Relaxed crystal structures

AgInTeSe (I212121), relaxed in HSEsol:
{"group": "I2_12_12_1", "cell": {"a": 6.208, "b": 6.319, "c": 12.192}, "sites": [["Ag", "4c", 0, 0.25, 0.1116], ["In", "4c", 0, 0.25, 0.6196], ["Te", "4a", 0.7594, 0, 0.25], ["Se", "4b", 0.25, 0.9876, 0]]}

Ag8In8PTe7Se8 (C2), relaxed in HSEsol:
{"group": "C2", "cell": {"a": 12.458, "b": 12.332, "c": 13.661, "beta": 117.1}, "sites": [["Ag", "4c", 0.1713, 0, 0.1214], ["Ag", "4c", 0.1948, 0.2642, 0.6383], ["Ag", "4c", 0.1951, 0.763, 0.6421], ["Ag", "4c", 0.1985, 0.5126, 0.1379], ["In", "4c", 0.0528, 0.7725, 0.8818], ["In", "4c", 0.0553, 0.5153, 0.364], ["In", "4c", 0.0605, 0.0121, 0.3693], ["In", "4c", 0.0616, 0.2613, 0.8706], ["P", "2a", 0, 0.891, 0], ["Te", "2a", 0, 0.3935, 0], ["Te", "2b", 0, 0.1436, 0.5], ["Te", "2b", 0, 0.6442, 0.5], ["Te", "4c", 0.2467, 0.3836, 0.4956], ["Te", "4c", 0.248, 0.6328, 0.9951], ["Se", "4c", 0.1158, 0.8855, 0.7527], ["Se", "4c", 0.1193, 0.6394, 0.2462], ["Se", "4c", 0.1199, 0.1353, 0.2469], ["Se", "4c", 0.1261, 0.3896, 0.7551]]}

Ag8In8Te7Se8Cl (C2), relaxed in HSEsol:
{"group": "C2", "cell": {"a": 12.583, "b": 12.354, "c": 13.79, "beta": 116.6}, "sites": [["Ag", "4c", 0.0497, 0, 0.3609], ["Ag", "4c", 0.0563, 0.7521, 0.8595], ["Ag", "4c", 0.058, 0.2549, 0.8625], ["Ag", "4c", 0.0595, 0.4927, 0.3581], ["In", "4c", 0.1862, 0.0024, 0.1265], ["In", "4c", 0.1898, 0.254, 0.6304], ["In", "4c", 0.1899, 0.5036, 0.1317], ["In", "4c", 0.1979, 0.7463, 0.6347], ["Te", "2a", 0, 0.375, 0], ["Te", "2a", 0, 0.8686, 0], ["Te", "2b", 0, 0.1253, 0.5], ["Te", "4c", 0.2462, 0.8834, 0.4973], ["Te", "4c", 0.2493, 0.6339, 0.0002], ["Se", "4c", 0.1218, 0.1228, 0.2455], ["Se", "4c", 0.1308, 0.6292, 0.253], ["Se", "4c", 0.1326, 0.3816, 0.75], ["Se", "4c", 0.1339, 0.8764, 0.7497], ["Cl", "2b", 0, 0.6483, 0.5]]}

Ag8In8Te7Se8Cl (C2), relaxed in PBEsol:
{"group": "C2", "cell": {"a": 12.547, "b": 12.406, "c": 13.889, "beta": 116.71}, "sites": [["Ag", "4c", 0.0497, 0, 0.3596], ["Ag", "4c", 0.0535, 0.2512, 0.8596], ["Ag", "4c", 0.0579, 0.748, 0.8631], ["Ag", "4c", 0.0639, 0.4833, 0.3538], ["In", "4c", 0.1881, 0.9999, 0.1269], ["In", "4c", 0.1902, 0.4994, 0.1317], ["In", "4c", 0.1905, 0.2493, 0.6313], ["In", "4c", 0.1945, 0.7469, 0.6337], ["Te", "2a", 0, 0.3677, 0], ["Te", "2a", 0, 0.8647, 0], ["Te", "2b", 0, 0.1186, 0.5], ["Te", "4c", 0.2437, 0.8813, 0.495], ["Te", "4c", 0.2481, 0.1332, 0.9972], ["Se", "4c", 0.1247, 0.1204, 0.2487], ["Se", "4c", 0.1261, 0.625, 0.2513], ["Se", "4c", 0.128, 0.8726, 0.7502], ["Se", "4c", 0.1295, 0.3765, 0.7502], ["Cl", "2b", 0, 0.6419, 0.5]]}

Ag8In8OTe7Se8 (C2), relaxed in HSEsol:
{"group": "C2", "cell": {"a": 12.436, "b": 12.322, "c": 13.359, "beta": 116.99}, "sites": [["Ag", "4c", 0.1545, 0, 0.106], ["Ag", "4c", 0.1932, 0.2856, 0.6325], ["Ag", "4c", 0.1982, 0.7755, 0.6569], ["Ag", "4c", 0.2001, 0.5241, 0.1385], ["In", "4c", 0.0496, 0.536, 0.3582], ["In", "4c", 0.05, 0.7865, 0.8914], ["In", "4c", 0.0608, 0.2745, 0.8688], ["In", "4c", 0.0673, 0.0263, 0.3724], ["O", "2a", 0, 0.8683, 0], ["Te", "2a", 0, 0.4079, 0], ["Te", "2b", 0, 0.1587, 0.5], ["Te", "2b", 0, 0.6656, 0.5], ["Te", "4c", 0.2416, 0.4001, 0.4823], ["Te", "4c", 0.2476, 0.6488, 0.9938], ["Se", "4c", 0.1081, 0.9021, 0.7602], ["Se", "4c", 0.1189, 0.1425, 0.2377], ["Se", "4c", 0.1229, 0.6599, 0.2431], ["Se", "4c", 0.131, 0.407, 0.7594]]}

Ag8In8Te7Se8S (C2), relaxed in HSEsol:
{"group": "C2", "cell": {"a": 12.516, "b": 12.364, "c": 13.601, "beta": 117.07}, "sites": [["Ag", "4c", 0.1724, 0, 0.62], ["Ag", "4c", 0.1926, 0.2681, 0.1356], ["Ag", "4c", 0.1953, 0.5125, 0.638], ["Ag", "4c", 0.1956, 0.7632, 0.1455], ["In", "4c", 0.0551, 0.5175, 0.8645], ["In", "4c", 0.0566, 0.7669, 0.3778], ["In", "4c", 0.0597, 0.2624, 0.3685], ["In", "4c", 0.0634, 0.0136, 0.8706], ["Te", "2a", 0, 0.144, 0], ["Te", "2a", 0, 0.647, 0], ["Te", "2b", 0, 0.3931, 0.5], ["Te", "4c", 0.2461, 0.3853, 0.9924], ["Te", "4c", 0.2498, 0.6339, 0.4983], ["Se", "4c", 0.1146, 0.8893, 0.2543], ["Se", "4c", 0.1196, 0.1343, 0.7446], ["Se", "4c", 0.121, 0.6427, 0.7476], ["Se", "4c", 0.1245, 0.3915, 0.2548], ["S", "2b", 0, 0.8776, 0.5]]}

Ag8In8AsTe7Se8 (C2), relaxed in HSEsol:
{"group": "C2", "cell": {"a": 12.487, "b": 12.316, "c": 13.722, "beta": 116.87}, "sites": [["Ag", "4c", 0.0531, 0, 0.8711], ["Ag", "4c", 0.0549, 0.7448, 0.3603], ["Ag", "4c", 0.0565, 0.2459, 0.3616], ["Ag", "4c", 0.059, 0.4964, 0.8612], ["In", "4c", 0.1739, 0.2358, 0.1219], ["In", "4c", 0.1904, 0.9938, 0.6346], ["In", "4c", 0.1906, 0.4966, 0.6303], ["In", "4c", 0.1907, 0.7467, 0.1293], ["As", "2a", 0, 0.1103, 0], ["Te", "2a", 0, 0.6156, 0], ["Te", "2b", 0, 0.3658, 0.5], ["Te", "2b", 0, 0.8649, 0.5], ["Te", "4c", 0.2494, 0.1252, 0.5027], ["Te", "4c", 0.2496, 0.3749, 0.0028], ["Se", "4c", 0.1284, 0.3704, 0.2471], ["Se", "4c", 0.129, 0.1201, 0.7538], ["Se", "4c", 0.1294, 0.8718, 0.2489], ["Se", "4c", 0.1345, 0.6231, 0.7511]]}

Ag8In8Te7Se8Br (C2), relaxed in HSEsol:
{"group": "C2", "cell": {"a": 12.592, "b": 12.36, "c": 13.792, "beta": 116.39}, "sites": [["Ag", "4c", 0.0492, 0, 0.3621], ["Ag", "4c", 0.0549, 0.7538, 0.8583], ["Ag", "4c", 0.0574, 0.4977, 0.3611], ["Ag", "4c", 0.0606, 0.2571, 0.8645], ["In", "4c", 0.1857, 0.0036, 0.1264], ["In", "4c", 0.1892, 0.5068, 0.1308], ["In", "4c", 0.1897, 0.2559, 0.6306], ["In", "4c", 0.2063, 0.7505, 0.6398], ["Te", "2a", 0, 0.3777, 0], ["Te", "2a", 0, 0.87, 0], ["Te", "2b", 0, 0.1278, 0.5], ["Te", "4c", 0.248, 0.6362, 0.9983], ["Te", "4c", 0.2477, 0.8864, 0.4977], ["Se", "4c", 0.1172, 0.1235, 0.2433], ["Se", "4c", 0.1314, 0.6311, 0.2538], ["Se", "4c", 0.1327, 0.3838, 0.7504], ["Se", "4c", 0.1356, 0.8791, 0.751], ["Br", "2b", 0, 0.6441, 0.5]]}

Ag8In8Te7Se8I (C2), relaxed in HSEsol:
{"group": "C2", "cell": {"a": 12.601, "b": 12.419, "c": 13.824, "beta": 116.32}, "sites": [["Ag", "4c", 0.0494, 0, 0.3635], ["Ag", "4c", 0.0532, 0.7537, 0.8566], ["Ag", "4c", 0.0573, 0.4959, 0.3595], ["Ag", "4c", 0.0616, 0.2562, 0.8671], ["In", "4c", 0.1853, 0.0018, 0.1262], ["In", "4c", 0.1891, 0.5088, 0.1288], ["In", "4c", 0.1896, 0.2557, 0.6309], ["In", "4c", 0.2165, 0.7557, 0.6484], ["Te", "2a", 0, 0.3793, 0], ["Te", "2a", 0, 0.8684, 0], ["Te", "2b", 0, 0.1283, 0.5], ["Te", "4c", 0.2467, 0.6365, 0.9953], ["Te", "4c", 0.2478, 0.8859, 0.4975], ["Se", "4c", 0.1137, 0.121, 0.241], ["Se", "4c", 0.1323, 0.6304, 0.2535], ["Se", "4c", 0.1331, 0.3819, 0.7518], ["Se", "4c", 0.1361, 0.8818, 0.7533], ["I", "2b", 0, 0.641, 0.5]]}
